Relaxed point defects in Nd2Pd2O7 (Fd-3m)

Each is one defect in a periodic cell, named by the atoms that it adds and removes. Nearby atoms may have rearranged, and its site needn't be the most stable one. Unless it was free, the lattice is the bulk crystal's, which may come from another functional.

Pd in place of one O atom (Nd16O55Pd17, charge +2, atomic moments summing to 1.9 μB), loosely relaxed in r2SCAN:
88
Lattice="0 10.392 0 -10.392 0 0 0 0 10.392" pbc="T T T"
Pd -7.787 7.82 0.008
O -1.271 3.903 0.842
O -6.473 9.223 0.874
O -9.004 1.281 1.314
O -1.682 1.306 1.292
O -3.853 3.537 1.284
O -9.087 4.352 1.285
O -6.925 6.517 1.31
O -3.888 6.524 1.296
O -0.852 6.5 1.265
O -9.158 8.618 1.279
O -3.919 9.585 1.302
O -6.504 3.874 1.707
O -1.286 9.083 1.752
Pd -5.474 0.342 2.267
Nd -10.366 2.628 2.57
Pd -5.128 2.772 2.628
Pd -7.791 5.19 2.585
Nd -2.547 5.226 2.572
Pd -0.031 7.737 2.605
Pd -2.52 10.388 2.602
Nd -5.214 7.683 2.663
Nd -8.208 10.186 2.772
O -3.917 1.297 3.406
O -9.087 6.471 3.449
O -6.456 1.738 3.78
O -1.281 0.847 3.904
O -8.65 3.886 3.88
O -1.283 3.888 3.879
O -4.25 4.02 3.938
O -6.497 6.033 3.914
O -1.302 6.899 3.905
O -6.531 9.116 3.874
O -3.44 9.105 3.887
O -9.646 8.938 4.046
O -9.139 1.301 4.361
O -3.896 6.527 4.352
Pd -7.783 2.587 5.169
Nd -2.574 2.635 5.223
Nd -10.378 5.192 5.197
Pd -5.175 5.214 5.221
Nd -7.755 7.744 5.244
Pd -2.586 7.797 5.193
Pd -0.027 10.38 5.245
Nd -5.225 10.329 5.313
O -6.468 3.876 6.032
O -1.301 9.086 6.089
O -6.925 1.29 6.478
O -3.89 1.301 6.467
O -0.85 1.327 6.484
O -9.056 3.457 6.487
O -3.884 4.35 6.51
O -9.088 6.485 6.505
O -6.072 6.469 6.519
O -1.727 6.498 6.491
O -3.899 8.636 6.462
O -9.085 9.539 6.516
O -1.282 3.902 6.923
O -6.499 9.072 6.957
Pd -7.79 0.009 7.801
Nd -2.551 0.015 7.763
Pd -10.373 2.609 7.772
Nd -5.178 2.616 7.783
Nd -7.766 5.2 7.786
Pd -2.577 5.199 7.789
Nd -10.376 7.795 7.799
Pd -5.176 7.768 7.779
O -9.09 1.309 8.636
O -3.884 6.476 8.637
O -4.252 9.048 8.974
O -6.509 0.895 9.118
O -1.277 1.758 9.078
O -9.523 3.903 9.082
O -6.479 3.895 9.098
O -3.436 3.902 9.088
O -1.282 6.065 9.085
O -6.467 6.956 9.115
O -8.654 9.109 9.102
O -1.283 9.109 9.101
O -3.855 1.311 9.455
O -9.055 6.497 9.53
Pd -5.136 10.366 10.223
Nd -7.879 2.657 10.328
Nd -10.377 0.037 10.356
Pd -2.567 2.612 10.377
Pd -10.375 5.21 10.376
Nd -5.18 5.212 10.378
Nd -2.577 7.767 10.351

Pd in place of one O atom (Nd16O55Pd17, charge +4), loosely relaxed in r2SCAN:
88
Lattice="0 10.392 0 -10.392 0 0 0 0 10.392" pbc="T T T"
Pd -7.823 7.827 0.015
O -1.278 3.918 0.81
O -6.465 9.37 0.941
O -9.015 1.292 1.303
O -1.685 1.315 1.28
O -3.857 3.572 1.268
O -9.098 4.363 1.273
O -6.954 6.536 1.311
O -0.857 6.499 1.264
O -3.904 6.551 1.285
O -9.175 8.623 1.279
O -3.977 9.672 1.326
O -6.501 3.908 1.708
O -1.302 9.083 1.745
Pd -5.388 0.282 2.313
Nd -10.384 2.642 2.555
Pd -5.135 2.809 2.597
Pd -7.813 5.2 2.582
Nd -2.549 5.248 2.559
Pd -0.047 7.746 2.602
Pd -2.499 10.388 2.599
Nd -5.239 7.635 2.69
Nd -8.23 10.21 2.776
O -3.977 1.27 3.316
O -9.106 6.477 3.437
O -6.465 1.653 3.614
O -1.302 0.85 3.905
O -8.671 3.885 3.866
O -1.311 3.896 3.864
O -4.295 3.992 3.915
O -6.533 6.029 3.924
O -1.318 6.913 3.9
O -6.534 9.121 3.866
O -3.446 9.111 3.876
O -9.667 8.949 4.037
O -3.904 6.505 4.347
O -9.174 1.315 4.363
Pd -7.823 2.579 5.16
Pd -5.203 5.205 5.208
Nd -0.004 5.21 5.172
Nd -7.795 7.757 5.229
Pd -2.604 7.797 5.189
Pd -0.047 10.384 5.24
Nd -2.549 2.659 5.259
Nd -5.24 10.298 5.354
O -6.489 3.869 6.016
O -1.319 9.087 6.075
O -3.904 1.311 6.438
O -6.955 1.283 6.451
O -0.858 1.33 6.487
O -9.053 3.448 6.464
O -3.892 4.359 6.49
O -9.099 6.485 6.501
O -6.049 6.481 6.506
O -1.739 6.507 6.48
O -3.905 8.639 6.481
O -9.106 9.549 6.509
O -1.283 3.918 6.914
O -6.533 9.062 6.958
Nd -2.55 0.036 7.739
Pd -7.813 0.011 7.788
Pd -10.379 2.618 7.76
Nd -5.192 2.634 7.753
Nd -7.758 5.216 7.772
Pd -2.588 5.213 7.773
Pd -5.202 7.779 7.782
Nd -0.003 7.815 7.776
O -9.099 1.321 8.622
O -3.892 6.496 8.628
O -9.53 3.941 9.045
O -4.295 9.072 8.996
O -6.501 0.886 9.079
O -1.279 1.786 9.069
O -6.489 3.895 9.093
O -3.441 3.914 9.073
O -1.283 6.071 9.068
O -6.489 6.972 9.118
O -8.672 9.121 9.103
O -1.31 9.123 9.091
O -3.857 1.327 9.416
O -9.053 6.523 9.538
Pd -5.135 10.391 10.18
Nd -10.385 0.041 10.346
Nd -7.933 2.684 10.302
Nd -2.549 7.727 10.328
Pd -2.569 2.63 10.358
Pd -10.378 5.225 10.368
Nd -5.192 5.235 10.354

Pd in place of one O atom (Nd16O55Pd17, charge +6), loosely relaxed in r2SCAN:
88
Lattice="0 10.392 0 -10.392 0 0 0 0 10.392" pbc="T T T"
Nd -5.184 5.209 0.021
O -1.273 3.918 0.791
O -6.474 9.119 0.791
O -6.018 1.385 1.214
O -9.007 4.374 1.214
O -3.863 3.482 1.274
O -6.91 6.53 1.274
O -3.872 6.52 1.292
O -0.857 6.467 1.273
O -3.925 9.535 1.272
O -1.303 1.115 1.483
O -9.275 9.086 1.481
O -6.48 3.912 1.725
O -1.406 8.987 1.95
Nd -7.501 0.112 2.485
Nd -10.278 2.891 2.483
Pd -5.173 2.642 2.573
Pd -7.75 5.22 2.573
Nd -2.634 5.172 2.582
Nd -5.221 7.758 2.582
Pd -0.068 7.62 2.666
Pd -2.775 10.323 2.665
Pd -0.095 10.294 2.689
O -3.925 1.325 3.455
O -9.068 6.467 3.455
O -1.227 3.832 3.822
O -6.559 9.164 3.824
O -9.28 1.113 3.897
O -6.476 1.807 3.872
O -8.585 3.916 3.871
O -4.328 3.911 3.889
O -6.481 6.064 3.889
O -1.332 6.797 3.929
O -3.595 9.059 3.93
O -1.403 0.643 4.001
O -9.746 8.988 4.002
O -3.903 6.489 4.361
Nd -5.223 0.014 5.23
Pd -7.735 2.658 5.173
Nd -2.622 2.675 5.219
Nd -10.378 5.17 5.231
Pd -5.194 5.198 5.186
Nd -7.718 7.77 5.219
Pd -2.629 7.763 5.226
Pd -0.068 10.324 5.375
O -6.493 3.9 6.042
O -1.333 9.059 6.192
O -6.91 1.324 6.461
O -3.874 1.304 6.469
O -0.858 1.326 6.523
O -9.069 3.482 6.461
O -3.906 4.345 6.504
O -9.088 6.519 6.47
O -6.047 6.486 6.504
O -1.765 6.489 6.5
O -3.903 8.628 6.499
O -9.067 9.534 6.524
O -1.291 3.91 6.926
O -6.481 9.102 6.926
Pd -7.751 0.026 7.771
Nd -2.634 0.015 7.819
Pd -10.367 2.642 7.772
Nd -5.183 2.577 7.781
Nd -7.816 5.209 7.781
Pd -2.587 5.197 7.792
Nd -10.377 7.758 7.819
Pd -5.194 7.805 7.792
O -9.008 1.385 8.617
O -3.906 6.486 8.644
O -6.481 0.873 9.079
O -1.273 1.807 9.074
O -9.519 3.912 9.079
O -6.518 3.875 9.116
O -3.443 3.901 9.09
O -1.29 6.063 9.079
O -6.492 6.95 9.09
O -8.585 9.119 9.073
O -4.329 9.102 9.079
O -1.229 9.163 9.153
O -3.862 1.325 9.507
O -9.068 6.53 9.507
Nd -10.282 0.109 10.098
Pd -5.172 0.027 10.349
Nd -7.734 2.658 10.332
Pd -2.574 2.659 10.332
Pd -10.366 5.221 10.349
Pd -7.734 7.819 10.332
Nd -2.621 7.771 10.315

Pd in place of one O atom (Nd16O55Pd17, charge +3, atomic moments summing to 0.9 μB), loosely relaxed in r2SCAN:
88
Lattice="0 10.392 0 -10.392 0 0 0 0 10.392" pbc="T T T"
O -1.259 3.895 0.833
O -6.513 9.174 0.843
O -9.198 8.598 1.246
O -9 1.271 1.308
O -1.683 1.301 1.287
O -3.833 3.559 1.275
O -9.075 4.347 1.274
O -6.93 6.513 1.306
O -3.885 6.539 1.293
O -0.848 6.483 1.262
O -4.062 9.698 1.416
O -6.482 3.873 1.715
O -1.34 9.062 1.747
Pd -5.475 0.372 2.398
Pd -2.517 0.013 2.621
Nd -10.357 2.625 2.568
Pd -5.079 2.808 2.636
Pd -7.787 5.187 2.581
Nd -2.531 5.237 2.572
Pd -0.052 7.733 2.599
Nd -5.22 7.671 2.659
Nd -8.241 10.137 2.728
O -3.846 1.363 3.432
O -9.087 6.475 3.429
O -6.391 1.737 3.746
O -1.245 0.839 3.886
O -8.646 3.878 3.872
O -1.281 3.886 3.872
O -4.25 4.053 3.923
O -6.508 6.043 3.919
O -1.31 6.905 3.911
O -3.439 9.13 3.916
O -6.509 9.157 3.851
O -9.656 8.923 4.044
O -9.116 1.275 4.348
O -3.905 6.542 4.362
Pd -7.788 2.572 5.16
Nd -2.554 2.642 5.239
Nd -10.373 5.198 5.177
Pd -5.183 5.221 5.218
Nd -7.757 7.755 5.235
Pd -2.587 7.803 5.207
Pd -0.021 10.373 5.241
Nd -5.203 10.297 5.373
O -6.469 3.872 6.024
O -1.304 9.095 6.093
O -6.926 1.283 6.472
O -3.881 1.308 6.473
O -0.844 1.322 6.48
O -9.049 3.435 6.467
O -3.881 4.354 6.498
O -9.071 6.486 6.483
O -6.05 6.48 6.522
O -1.723 6.497 6.487
O -3.877 8.635 6.515
O -9.084 9.535 6.509
O -1.266 3.914 6.921
O -6.508 9.061 6.968
Pd -7.799 0.004 7.796
Nd -2.549 0.036 7.779
Pd -10.372 2.604 7.765
Nd -5.176 2.623 7.775
Nd -7.764 5.195 7.777
Pd -2.576 5.197 7.781
Nd -10.369 7.794 7.779
Pd -5.187 7.769 7.802
O -9.095 1.302 8.629
O -3.887 6.474 8.639
O -4.281 9.056 9.033
O -6.509 0.874 9.1
O -1.281 1.763 9.075
O -9.518 3.904 9.064
O -6.48 3.892 9.1
O -3.432 3.899 9.082
O -1.276 6.053 9.076
O -6.483 6.946 9.109
O -8.658 9.103 9.094
O -1.287 9.101 9.092
O -3.883 1.309 9.484
O -9.062 6.489 9.512
Pd -5.179 10.35 10.242
Nd -10.387 0.037 10.349
Nd -7.897 2.659 10.32
Nd -2.538 7.71 10.326
Pd -2.565 2.616 10.377
Pd -10.366 5.202 10.366
Nd -5.184 5.216 10.378
Pd -7.802 7.805 10.385

Pd in place of one O atom (Nd16O55Pd17, charge +1, atomic moments summing to 0.9 μB), loosely relaxed in r2SCAN:
88
Lattice="0 10.392 0 -10.392 0 0 0 0 10.392" pbc="T T T"
Nd -7.817 2.601 0
Pd -7.778 7.806 0.001
O -6.447 9.174 0.83
O -1.272 3.912 0.85
O -3.845 9.535 1.248
O -9.042 1.262 1.336
O -1.689 1.306 1.288
O -3.843 3.517 1.285
O -9.063 4.34 1.29
O -6.915 6.51 1.304
O -3.896 6.53 1.305
O -0.851 6.488 1.266
O -9.167 8.592 1.268
O -6.468 3.874 1.723
O -1.269 9.094 1.76
Pd -5.959 0.599 1.993
Pd -2.559 0.009 2.588
Nd -10.381 2.647 2.557
Pd -5.094 2.744 2.648
Pd -7.766 5.188 2.593
Nd -2.582 5.228 2.597
Pd -0.043 7.715 2.613
Nd -5.209 7.817 2.586
Nd -8.375 10.143 2.852
O -9.078 6.459 3.449
O -3.839 1.353 3.458
O -6.451 1.762 3.809
O -6.608 9.139 3.849
O -1.268 0.835 3.895
O -8.64 3.89 3.887
O -1.276 3.902 3.887
O -6.464 6.056 3.895
O -1.317 6.881 3.903
O -3.459 9.113 3.875
O -4.213 4.027 3.968
O -9.709 8.844 4.145
O -3.921 6.562 4.34
O -9.171 1.331 4.399
Nd -5.204 0.012 5.167
Pd -7.78 2.594 5.184
Nd -2.565 2.617 5.212
Nd -10.366 5.198 5.198
Pd -5.16 5.223 5.218
Pd -2.599 7.8 5.187
Nd -7.7 7.72 5.272
Pd -0.044 10.376 5.277
O -6.451 3.875 6.035
O -1.318 9.085 6.107
O -3.921 8.645 6.426
O -6.914 1.292 6.476
O -3.896 1.29 6.461
O -0.85 1.332 6.502
O -9.048 3.463 6.501
O -3.877 4.352 6.519
O -9.071 6.475 6.515
O -6.066 6.453 6.536
O -1.732 6.502 6.486
O -9.079 9.537 6.531
O -1.258 3.91 6.938
O -6.463 9.096 6.932
Pd -7.767 0.005 7.799
Pd -10.359 2.607 7.79
Nd -5.171 2.599 7.781
Nd -7.772 5.178 7.811
Pd -2.569 5.196 7.793
Nd -10.37 7.788 7.793
Pd -5.161 7.771 7.766
Nd -2.581 10.391 7.76
O -9.062 1.307 8.649
O -3.88 6.468 8.636
O -4.21 9.018 8.962
O -6.469 0.874 9.111
O -1.271 1.749 9.077
O -9.5 3.873 9.117
O -6.475 3.873 9.115
O -3.429 3.901 9.088
O -1.262 6.053 9.082
O -6.452 6.953 9.113
O -8.637 9.102 9.097
O -1.275 9.105 9.087
O -3.844 1.312 9.471
O -9.051 6.488 9.526
Pd -5.096 10.339 10.238
Nd -10.375 0.04 10.34
Pd -2.559 2.611 10.377
Pd -10.361 5.199 10.383
Nd -5.169 5.207 10.388
Nd -2.564 7.785 10.375

Pd in place of one O atom (Nd16O55Pd17, charge +5, atomic moments summing to 0.9 μB), loosely relaxed in r2SCAN:
88
Lattice="0 10.392 0 -10.392 0 0 0 0 10.392" pbc="T T T"
O -1.286 3.951 0.807
O -6.482 9.126 0.827
O -6.051 1.359 1.231
O -8.984 4.397 1.19
O -3.863 3.473 1.292
O -6.909 6.517 1.266
O -3.875 6.518 1.287
O -0.841 6.477 1.272
O -9.104 8.689 1.307
O -3.886 9.546 1.255
O -1.452 1.24 1.534
O -6.472 3.916 1.721
O -1.278 9.101 1.849
Nd -7.571 0.055 2.505
Nd -10.27 2.96 2.476
Pd -5.19 2.627 2.572
Pd -7.738 5.233 2.574
Nd -2.64 5.2 2.607
Pd -10.385 7.671 2.59
Nd -5.222 7.77 2.563
Pd -0.088 0.083 2.682
Pd -2.762 10.337 2.673
O -9.066 6.478 3.439
O -3.973 1.286 3.462
O -6.524 1.78 3.841
O -1.242 3.849 3.837
O -6.556 9.155 3.83
O -4.332 3.893 3.893
O -8.599 3.952 3.885
O -6.469 6.071 3.882
O -1.303 6.863 3.899
O -3.589 9.032 3.897
O -9.648 9.102 3.873
O -9.331 1.238 4.037
O -1.553 0.643 4.147
O -3.9 6.486 4.361
Pd -7.772 2.64 5.158
Nd -2.626 2.667 5.223
Pd -5.198 5.189 5.184
Nd -0.011 5.2 5.236
Nd -7.728 7.767 5.214
Pd -2.614 7.774 5.21
Nd -5.215 10.389 5.233
Pd -0.077 10.337 5.357
O -6.504 3.872 6.034
O -1.301 9.034 6.184
O -6.925 1.308 6.451
O -3.875 1.297 6.473
O -9.086 3.475 6.462
O -3.925 4.341 6.523
O -9.084 6.516 6.474
O -6.047 6.485 6.488
O -1.764 6.486 6.496
O -3.898 8.639 6.495
O -9.049 9.548 6.48
O -0.864 1.287 6.57
O -1.294 3.893 6.929
O -6.49 9.087 6.929
Pd -7.757 0.017 7.771
Pd -10.365 2.628 7.788
Nd -5.182 2.562 7.783
Nd -7.791 5.218 7.779
Pd -2.586 5.189 7.795
Nd -10.362 7.77 7.819
Pd -5.196 7.788 7.794
Nd -2.634 10.389 7.814
O -9.023 1.36 8.647
O -3.889 6.486 8.644
O -6.483 0.862 9.081
O -1.24 1.779 9.123
O -9.514 3.915 9.071
O -6.51 3.864 9.11
O -3.432 3.872 9.103
O -1.284 6.07 9.067
O -6.489 6.932 9.087
O -8.62 9.124 9.076
O -4.332 9.086 9.088
O -1.231 9.156 9.152
O -3.853 1.306 9.524
O -9.061 6.517 9.507
Nd -10.294 0.054 10.167
Nd -7.721 2.661 10.32
Pd -10.368 5.232 10.336
Nd -2.614 7.769 10.325
Pd -5.174 0.016 10.356
Pd -2.557 2.637 10.373
Nd -5.177 5.218 10.389
Pd -7.776 7.817 10.374
